Relaxed structures from a DFT study of these cases:
- H2 adsorbed on amorphous Ta2O5 with 4.7 OH per nm², carrying the product of O-H* + MoF6 → O-MoF5* + HF
- the reaction MoF5* + H2 → MoHF4* + HF on amorphous Ta2O5 with 4.7 OH per nm², carrying the product of O-H* + MoF6 → O-MoF5* + HF

They can include metastable forms and reference structures, such as a clean host or a free molecule. Learned potentials proposed many of the starting structures, and made any amorphous part.

A slab (F5H11MoO66Ta24), relaxed in r2SCAN+rVV10 with the first 49 atoms held:
107
Lattice="11.1278 0 0 -0.443 11.4116 0 0 0 30" pbc="T T F"
H 3.724 9.519 6
H 2.882 7.387 6.176
O 2.842 9.295 6.318
O 2.924 6.495 6.567
H 0.595 9.244 6.573
H 1.854 0.684 7.546
O 0.745 9.534 7.479
H 6.773 5.905 7.679
O 9.882 7.999 7.74
O 7.698 6.181 7.752
O 4.599 10.291 7.785
O 2.536 0.328 8.125
O 4.84 5.154 8.054
Ta 2.679 9.712 8.248
Ta 3.183 6.081 8.387
O 7.596 0.341 8.471
O 9.711 10.951 8.577
H 5.228 4.593 8.747
O 1.61 5.16 8.701
O 10.525 2.332 8.774
O 10.202 5.142 8.752
Ta 9.133 6.652 8.841
O 3.209 7.957 8.753
Ta 5.841 0.005 9.033
O 1.934 2.64 8.963
Ta 10.502 9.309 9.037
O 4.866 1.625 9.154
Ta 9.224 1.087 9.33
Ta 0.371 3.85 9.551
O 7.918 2.576 9.663
O 1.227 9.525 9.707
Ta 3.028 1.444 9.814
O 8.508 8.423 9.819
O 3.427 10.754 9.916
O -0.254 7.551 10.129
O 3.652 5.793 10.381
O 8.093 5.995 10.474
O 5.946 4.169 10.618
O 5.814 10.594 10.649
Ta 7.89 4.029 10.814
O 9.86 3.814 10.904
O 9.649 0.663 11.041
O 5.704 8.032 10.97
O 10.435 9.963 11.014
O 1.763 1.004 11.234
O 3.557 2.826 11.165
O 1.224 3.877 11.188
Ta 7.494 7.897 11.373
O 2.809 8.551 11.393
Ta 0.799 8.466 11.548
Ta 4.33 4.611 11.554
Ta 4.37 9.513 11.572
Ta 0.209 0.016 12.23
O -0.049 2.038 12.54
O 1.337 6.798 12.461
O 7.716 9.383 12.48
O 3.793 11.126 12.549
O 8.005 3.541 12.595
Ta 1.956 2.702 12.716
O 1.017 10.018 12.691
O 10.296 8.067 12.76
O 5.386 5.519 12.861
Ta 10.038 3.593 12.996
O 2.934 4.585 12.982
O 10.021 5.431 12.968
O 7.73 6.811 12.985
O 4.805 8.878 13.315
O 3.564 2.218 13.635
O 9.694 11.101 13.692
O 1.584 0.871 13.786
O 0.8 3.898 13.861
Ta 1.731 5.852 13.997
Ta 3.428 0.307 14.098
Ta 9.652 6.985 14.113
Ta 8.181 10.158 14.196
O 6.705 11.297 14.212
Ta 6.527 5.9 14.313
O 3.003 6.993 14.674
O 9.403 3.128 14.751
O 2.854 9.949 14.936
O 0.153 6.575 14.959
O 8.676 8.458 14.954
O 8.349 5.63 15.123
Ta 4.178 8.589 15.099
O 6.284 4.23 15.226
O 5.666 7.152 15.263
O 4.716 0.745 15.471
Ta 7.974 3.652 15.872
O 2.196 4.761 15.898
O 5.397 9.719 15.943
Ta 6.431 0.197 16.077
H 1.617 4.035 16.148
O 7.311 1.936 16.186
O 7.979 10.703 16.184
H 2.567 5.161 16.712
H 8.223 10.1 16.892
O 3.691 7.996 17.073
O 8.542 4.129 17.587
O 6.257 0.032 17.95
F 5.618 6.51 18.057
H 8.206 4.752 18.238
F 3.138 5.703 18.205
H 5.6 10.678 18.495
Mo 4.048 7.315 18.651
F 5.004 8.824 19.184
F 2.507 7.94 19.438
F 4.465 6.525 20.298

A slab (F5H13MoO66Ta24), relaxed in r2SCAN+rVV10 with the first 49 atoms held:
109
Lattice="11.1278 0 0 -0.443 11.4116 0 0 0 30" pbc="T T F"
H 3.724 9.519 6
H 2.882 7.387 6.176
O 2.842 9.295 6.318
O 2.924 6.495 6.567
H 0.595 9.244 6.573
H 1.854 0.684 7.546
O 0.745 9.534 7.479
H 6.773 5.905 7.679
O 9.882 7.999 7.74
O 7.698 6.181 7.752
O 4.599 10.291 7.785
O 2.536 0.328 8.125
O 4.84 5.154 8.054
Ta 2.679 9.712 8.248
Ta 3.183 6.081 8.387
O 7.596 0.341 8.471
O 9.711 10.951 8.577
H 5.228 4.593 8.747
O 1.61 5.16 8.701
O 10.525 2.332 8.774
O 10.202 5.142 8.752
Ta 9.133 6.652 8.841
O 3.209 7.957 8.753
Ta 5.841 0.005 9.033
O 1.934 2.64 8.963
Ta 10.502 9.309 9.037
O 4.866 1.625 9.154
Ta 9.224 1.087 9.33
Ta 0.371 3.85 9.551
O 7.918 2.576 9.663
O 1.227 9.525 9.707
Ta 3.028 1.444 9.814
O 8.508 8.423 9.819
O 3.427 10.754 9.916
O -0.254 7.551 10.129
O 3.652 5.793 10.381
O 8.093 5.995 10.474
O 5.946 4.169 10.618
O 5.814 10.594 10.649
Ta 7.89 4.029 10.814
O 9.86 3.814 10.904
O 9.649 0.663 11.041
O 5.704 8.032 10.97
O 10.435 9.963 11.014
O 1.763 1.004 11.234
O 3.557 2.826 11.165
O 1.224 3.877 11.188
Ta 7.494 7.897 11.373
O 2.809 8.551 11.393
Ta 0.799 8.467 11.548
Ta 4.329 4.61 11.554
Ta 4.369 9.514 11.572
Ta 0.209 0.017 12.229
O -0.049 2.04 12.54
O 1.338 6.8 12.463
O 7.716 9.383 12.48
O 3.791 11.126 12.549
O 8.005 3.542 12.596
Ta 1.955 2.704 12.717
O 1.017 10.018 12.691
O 10.296 8.066 12.759
O 5.387 5.516 12.863
Ta 10.036 3.594 12.997
O 2.933 4.586 12.982
O 10.024 5.43 12.967
O 7.731 6.811 12.985
O 4.804 8.88 13.315
O 3.563 2.218 13.635
O 9.693 11.103 13.691
O 1.581 0.871 13.787
O 0.801 3.898 13.863
Ta 1.729 5.852 13.999
Ta 3.425 0.307 14.098
Ta 9.651 6.986 14.113
Ta 8.181 10.16 14.194
O 6.703 11.297 14.21
Ta 6.528 5.9 14.313
O 3.003 6.993 14.678
O 9.405 3.13 14.754
O 2.852 9.948 14.937
O 0.152 6.576 14.959
O 8.677 8.46 14.952
O 8.351 5.629 15.121
Ta 4.177 8.589 15.099
O 6.283 4.236 15.237
O 5.669 7.158 15.256
O 4.712 0.745 15.472
Ta 7.976 3.655 15.876
O 2.198 4.76 15.9
O 5.393 9.722 15.944
Ta 6.428 0.197 16.074
H 1.626 4.027 16.147
O 7.306 1.939 16.177
O 7.978 10.704 16.182
H 2.576 5.154 16.713
H 8.221 10.097 16.887
O 3.706 7.986 17.076
O 8.546 4.12 17.592
O 6.261 0.039 17.949
F 5.645 6.485 18.017
F 3.168 5.685 18.203
H 8.154 4.614 18.317
H 5.619 10.684 18.498
Mo 4.088 7.293 18.643
F 5.055 8.797 19.17
F 2.562 7.912 19.46
F 4.534 6.493 20.278
H 9.854 11.018 22.236
H 9.542 10.445 22.589

A slab (F5H11MoO66Ta24), relaxed in r2SCAN+rVV10 with the first 49 atoms held:
107
Lattice="11.1278 0 0 -0.443 11.4116 0 0 0 30" pbc="T T F"
H 3.724 9.519 6
H 2.882 7.387 6.176
O 2.842 9.295 6.318
O 2.924 6.495 6.567
H 0.595 9.244 6.573
H 1.854 0.684 7.546
O 0.745 9.534 7.479
H 6.773 5.905 7.679
O 9.882 7.999 7.74
O 7.698 6.181 7.752
O 4.599 10.291 7.785
O 2.536 0.328 8.125
O 4.84 5.154 8.054
Ta 2.679 9.712 8.248
Ta 3.183 6.081 8.387
O 7.596 0.341 8.471
O 9.711 10.951 8.577
H 5.228 4.593 8.747
O 1.61 5.16 8.701
O 10.525 2.332 8.774
O 10.202 5.142 8.752
Ta 9.133 6.652 8.841
O 3.209 7.957 8.753
Ta 5.841 0.005 9.033
O 1.934 2.64 8.963
Ta 10.502 9.309 9.037
O 4.866 1.625 9.154
Ta 9.224 1.087 9.33
Ta 0.371 3.85 9.551
O 7.918 2.576 9.663
O 1.227 9.525 9.707
Ta 3.028 1.444 9.814
O 8.508 8.423 9.819
O 3.427 10.754 9.916
O -0.254 7.551 10.129
O 3.652 5.793 10.381
O 8.093 5.995 10.474
O 5.946 4.169 10.618
O 5.814 10.594 10.649
Ta 7.89 4.029 10.814
O 9.86 3.814 10.904
O 9.649 0.663 11.041
O 5.704 8.032 10.97
O 10.435 9.963 11.014
O 1.763 1.004 11.234
O 3.557 2.826 11.165
O 1.224 3.877 11.188
Ta 7.494 7.897 11.373
O 2.809 8.551 11.393
Ta 0.799 8.467 11.548
Ta 4.329 4.61 11.554
Ta 4.369 9.514 11.572
Ta 0.209 0.017 12.229
O -0.049 2.04 12.54
O 1.338 6.8 12.463
O 7.716 9.383 12.479
O 3.791 11.126 12.549
O 8.005 3.542 12.596
Ta 1.955 2.704 12.717
O 1.017 10.019 12.691
O 10.296 8.066 12.759
O 5.387 5.516 12.862
Ta 10.036 3.594 12.997
O 2.934 4.586 12.982
O 10.024 5.431 12.967
O 7.731 6.81 12.984
O 4.803 8.88 13.315
O 3.562 2.217 13.635
O 9.693 11.103 13.691
O 1.581 0.871 13.787
O 0.801 3.898 13.863
Ta 1.729 5.852 13.999
Ta 3.424 0.306 14.097
Ta 9.651 6.986 14.112
Ta 8.181 10.16 14.194
O 6.702 11.297 14.21
Ta 6.528 5.9 14.313
O 3.003 6.993 14.679
O 9.406 3.131 14.755
O 2.852 9.947 14.937
O 0.152 6.575 14.959
O 8.678 8.46 14.952
O 8.351 5.629 15.12
Ta 4.177 8.588 15.099
O 6.283 4.236 15.237
O 5.67 7.159 15.255
O 4.711 0.745 15.472
Ta 7.975 3.655 15.876
O 2.197 4.759 15.899
O 5.393 9.722 15.945
Ta 6.428 0.197 16.073
H 1.626 4.025 16.145
O 7.305 1.939 16.175
O 7.978 10.704 16.181
H 2.574 5.153 16.714
H 8.221 10.098 16.887
O 3.707 7.985 17.076
O 8.543 4.121 17.593
O 6.263 0.039 17.948
F 5.641 6.473 18.011
F 3.163 5.685 18.203
H 8.146 4.603 18.322
H 5.622 10.684 18.497
Mo 4.09 7.29 18.642
F 5.065 8.789 19.167
F 2.567 7.913 19.462
F 4.537 6.488 20.277

A slab (F5H11MoO66Ta24), relaxed in r2SCAN+rVV10 with the first 49 atoms held:
107
Lattice="11.1278 0 0 -0.443 11.4116 0 0 0 30" pbc="T T F"
H 3.724 9.519 6
H 2.882 7.387 6.176
O 2.842 9.295 6.318
O 2.924 6.495 6.567
H 0.595 9.244 6.573
H 1.854 0.684 7.546
O 0.745 9.534 7.479
H 6.773 5.905 7.679
O 9.882 7.999 7.74
O 7.698 6.181 7.752
O 4.599 10.291 7.785
O 2.536 0.328 8.125
O 4.84 5.154 8.054
Ta 2.679 9.712 8.248
Ta 3.183 6.081 8.387
O 7.596 0.341 8.471
O 9.711 10.951 8.577
H 5.228 4.593 8.747
O 1.61 5.16 8.701
O 10.525 2.332 8.774
O 10.202 5.142 8.752
Ta 9.133 6.652 8.841
O 3.209 7.957 8.753
Ta 5.841 0.005 9.033
O 1.934 2.64 8.963
Ta 10.502 9.309 9.037
O 4.866 1.625 9.154
Ta 9.224 1.087 9.33
Ta 0.371 3.85 9.551
O 7.918 2.576 9.663
O 1.227 9.525 9.707
Ta 3.028 1.444 9.814
O 8.508 8.423 9.819
O 3.427 10.754 9.916
O -0.254 7.551 10.129
O 3.652 5.793 10.381
O 8.093 5.995 10.474
O 5.946 4.169 10.618
O 5.814 10.594 10.649
Ta 7.89 4.029 10.814
O 9.86 3.814 10.904
O 9.649 0.663 11.041
O 5.704 8.032 10.97
O 10.435 9.963 11.014
O 1.763 1.004 11.234
O 3.557 2.826 11.165
O 1.224 3.877 11.188
Ta 7.494 7.897 11.373
O 2.809 8.551 11.393
Ta 0.799 8.466 11.548
Ta 4.329 4.611 11.554
Ta 4.369 9.514 11.572
Ta 0.21 0.017 12.23
O -0.047 2.039 12.542
O 1.338 6.8 12.464
O 7.715 9.383 12.482
O 3.793 11.127 12.549
O 8.005 3.541 12.595
Ta 1.955 2.705 12.718
O 1.017 10.017 12.691
O 10.295 8.066 12.759
O 5.388 5.517 12.861
Ta 10.036 3.594 12.996
O 2.934 4.588 12.982
O 10.022 5.43 12.969
O 7.731 6.81 12.985
O 4.803 8.879 13.314
O 3.565 2.221 13.637
O 9.695 11.102 13.692
O 1.586 0.87 13.786
O 0.801 3.899 13.863
Ta 1.729 5.852 14.001
Ta 3.43 0.31 14.098
Ta 9.65 6.987 14.113
Ta 8.182 10.161 14.195
O 6.71 11.306 14.214
Ta 6.529 5.898 14.312
O 9.402 3.127 14.75
O 3 6.996 14.681
O 2.856 9.951 14.938
O 0.152 6.576 14.959
O 8.679 8.46 14.954
O 8.35 5.631 15.124
Ta 4.177 8.589 15.099
O 6.286 4.23 15.228
O 5.665 7.152 15.257
O 4.72 0.748 15.472
Ta 7.975 3.65 15.875
O 2.203 4.764 15.899
O 5.399 9.722 15.939
Ta 6.432 0.196 16.081
O 7.319 1.935 16.198
H 1.645 4.024 16.159
O 7.979 10.699 16.185
H 2.62 5.145 16.7
H 8.218 10.086 16.887
O 3.709 7.998 17.08
O 8.551 4.135 17.586
O 6.252 0.032 17.952
F 5.715 6.604 18.04
H 8.264 4.816 18.201
F 3.277 5.659 18.161
H 5.59 10.686 18.507
Mo 4.1 7.307 18.646
F 4.972 8.853 19.216
F 2.529 7.829 19.445
F 4.555 6.496 20.272

A slab (F4H12MoO66Ta24), relaxed in r2SCAN+rVV10 with the first 49 atoms held:
107
Lattice="11.1278 0 0 -0.443 11.4116 0 0 0 30" pbc="T T F"
H 3.724 9.519 6
H 2.882 7.387 6.176
O 2.842 9.295 6.318
O 2.924 6.495 6.567
H 0.595 9.244 6.573
H 1.854 0.684 7.546
O 0.745 9.534 7.479
H 6.773 5.905 7.679
O 9.882 7.999 7.74
O 7.698 6.181 7.752
O 4.599 10.291 7.785
O 2.536 0.328 8.125
O 4.84 5.154 8.054
Ta 2.679 9.712 8.248
Ta 3.183 6.081 8.387
O 7.596 0.341 8.471
O 9.711 10.951 8.577
H 5.228 4.593 8.747
O 1.61 5.16 8.701
O 10.525 2.332 8.774
O 10.202 5.142 8.752
Ta 9.133 6.652 8.841
O 3.209 7.957 8.753
Ta 5.841 0.005 9.033
O 1.934 2.64 8.963
Ta 10.502 9.309 9.037
O 4.866 1.625 9.154
Ta 9.224 1.087 9.33
Ta 0.371 3.85 9.551
O 7.918 2.576 9.663
O 1.227 9.525 9.707
Ta 3.028 1.444 9.814
O 8.508 8.423 9.819
O 3.427 10.754 9.916
O -0.254 7.551 10.129
O 3.652 5.793 10.381
O 8.093 5.995 10.474
O 5.946 4.169 10.618
O 5.814 10.594 10.649
Ta 7.89 4.029 10.814
O 9.86 3.814 10.904
O 9.649 0.663 11.041
O 5.704 8.032 10.97
O 10.435 9.963 11.014
O 1.763 1.004 11.234
O 3.557 2.826 11.165
O 1.224 3.877 11.188
Ta 7.494 7.897 11.373
O 2.809 8.551 11.393
Ta 0.797 8.459 11.547
Ta 4.332 4.617 11.561
Ta 4.373 9.502 11.569
Ta 0.22 0.011 12.226
O -0.041 2.035 12.546
O 1.323 6.792 12.452
O 7.694 9.39 12.482
O 8.006 3.524 12.586
O 3.829 11.109 12.577
Ta 1.953 2.715 12.714
O 10.273 8.06 12.745
O 1.018 10.009 12.692
O 5.374 5.538 12.88
Ta 10.03 3.587 12.991
O 2.924 4.596 12.971
O 9.998 5.422 12.98
O 7.699 6.815 13.001
O 4.792 8.785 13.288
O 3.584 2.244 13.634
O 9.72 11.082 13.692
O 1.614 0.879 13.785
O 0.797 3.902 13.86
Ta 1.713 5.86 14.007
Ta 3.466 0.352 14.105
Ta 9.629 6.998 14.111
O 7.238 0.021 14.203
Ta 8.179 10.186 14.186
Ta 6.513 5.877 14.348
O 9.391 3.093 14.74
O 2.977 7.036 14.657
O 0.138 6.584 14.949
O 8.659 8.468 14.95
O 2.843 9.981 14.965
O 8.339 5.631 15.122
Ta 4.137 8.629 15.071
O 6.318 4.179 15.15
O 5.616 7.052 15.432
O 4.736 0.775 15.49
O 5.484 9.752 15.704
Ta 8.017 3.652 15.889
O 2.293 4.819 15.858
Ta 6.47 0.219 16.071
H 2.01 3.929 16.084
O 8.011 10.721 16.175
O 7.314 1.961 16.281
H 3.096 5.071 16.39
H 8.238 10.101 16.875
O 3.939 8.017 17.076
F 4.374 5.452 17.159
H 6.491 8.011 17.162
O 8.748 4.095 17.548
F 6.779 5.911 17.626
Mo 5.26 7.089 17.775
O 5.822 11.242 17.892
H 8.378 4.787 18.111
H 5.759 10.4 18.376
F 5.684 8.618 18.905
F 4.955 6.431 19.466
